Relaxed structures: GaP0.375Sb0.625/In0.125Al0.875P on GaAs(001)

Each layer is strained to the substrate's lattice, and an alloy is one quasirandom cell.

A superlattice of the two layers (Al20Ga24In4P35Sb13), relaxed in r2SCAN:
96
Lattice="7.9917 0 0 0 7.9917 0 0 0 34.2028" pbc="T T T"
Ga 3.847 0.012 0.815
Ga 0.165 7.969 0.849
Ga 0.166 4.016 0.856
Ga 3.846 3.984 0.854
Sb 5.983 0.021 2.289
P 2.015 3.999 2.339
Sb 5.991 3.976 2.304
P 2.023 7.989 2.322
Ga 2.007 1.996 3.717
Ga 2.082 5.997 3.658
Ga 5.996 1.995 3.943
Ga 5.853 5.998 3.863
P 0.042 1.996 5.172
P 3.956 1.998 5.166
P 3.925 5.995 5.174
Sb 0.021 5.997 5.273
Ga 3.961 0.003 6.503
Ga 3.961 3.995 6.504
Ga 0.008 0.193 6.679
Ga 0.009 3.804 6.678
Sb 2.041 0.066 8.23
Sb 5.932 0.061 8.23
Sb 2.042 3.932 8.234
Sb 5.932 3.938 8.233
Ga 1.989 5.998 9.744
Ga 6.015 5.998 9.807
Ga 2.147 1.995 9.931
Ga 5.816 1.997 9.98
Sb 0.024 2.001 11.428
P 3.942 1.99 11.416
Sb 0.052 6 11.437
Sb 3.963 6.005 11.389
Ga 3.888 0.157 12.897
Ga 3.883 3.844 12.857
Ga 0.162 0.013 13.082
Ga 0.162 3.993 13.075
P 2.087 0.065 14.444
P 2.104 3.949 14.414
Sb 5.937 3.949 14.436
Sb 5.959 0.067 14.477
Ga 2.178 5.992 15.687
Ga 2.05 2.023 15.893
Ga 5.76 5.991 15.977
Ga 5.988 2.028 16.16
Sb 0.054 5.901 17.173
P 0.077 2.097 17.315
P 3.948 2 17.413
P 3.878 5.996 17.367
Al 3.942 4.007 18.731
Al 3.939 7.981 18.738
In 0.064 0.076 18.813
Al 0.062 3.903 18.826
P 5.978 4.075 20.023
P 5.881 7.897 20.103
P 2.027 3.974 20.194
P 2.125 0.009 20.276
In 5.952 2.008 21.517
Al 2.018 5.975 21.54
Al 5.979 5.973 21.484
Al 2.038 2.005 21.573
P 7.984 5.99 22.843
P 0.084 1.993 22.93
P 4.01 5.977 22.875
P 3.909 2.001 23.003
Al 0.013 4.008 24.22
Al 3.989 4.015 24.242
Al 0.012 7.972 24.224
Al 3.988 7.962 24.246
P 5.99 3.995 25.536
P 2.007 4.008 25.559
P 1.995 7.976 25.583
P 6 7.986 25.559
Al 2.014 2.011 26.894
Al 5.983 2.01 26.88
Al 2.011 5.978 26.894
Al 5.981 5.977 26.877
P 7.985 2.091 28.178
P 0 5.896 28.15
P 3.995 5.993 28.236
P 4.008 1.995 28.259
Al 0.002 4.014 29.581
Al 3.998 4.009 29.588
In 0 7.973 29.594
Al 3.997 7.975 29.596
P 1.997 4 30.923
P 5.999 4.095 30.914
P 5.895 7.892 31.012
P 2.097 7.988 31.019
Al 2.004 2.018 32.279
Al 2.02 5.974 32.299
In 5.996 2.021 32.396
Al 5.978 5.971 32.395
P 3.842 2.019 33.736
P 0.06 5.989 33.669
P 3.945 5.97 33.703
P 0.16 2 33.756
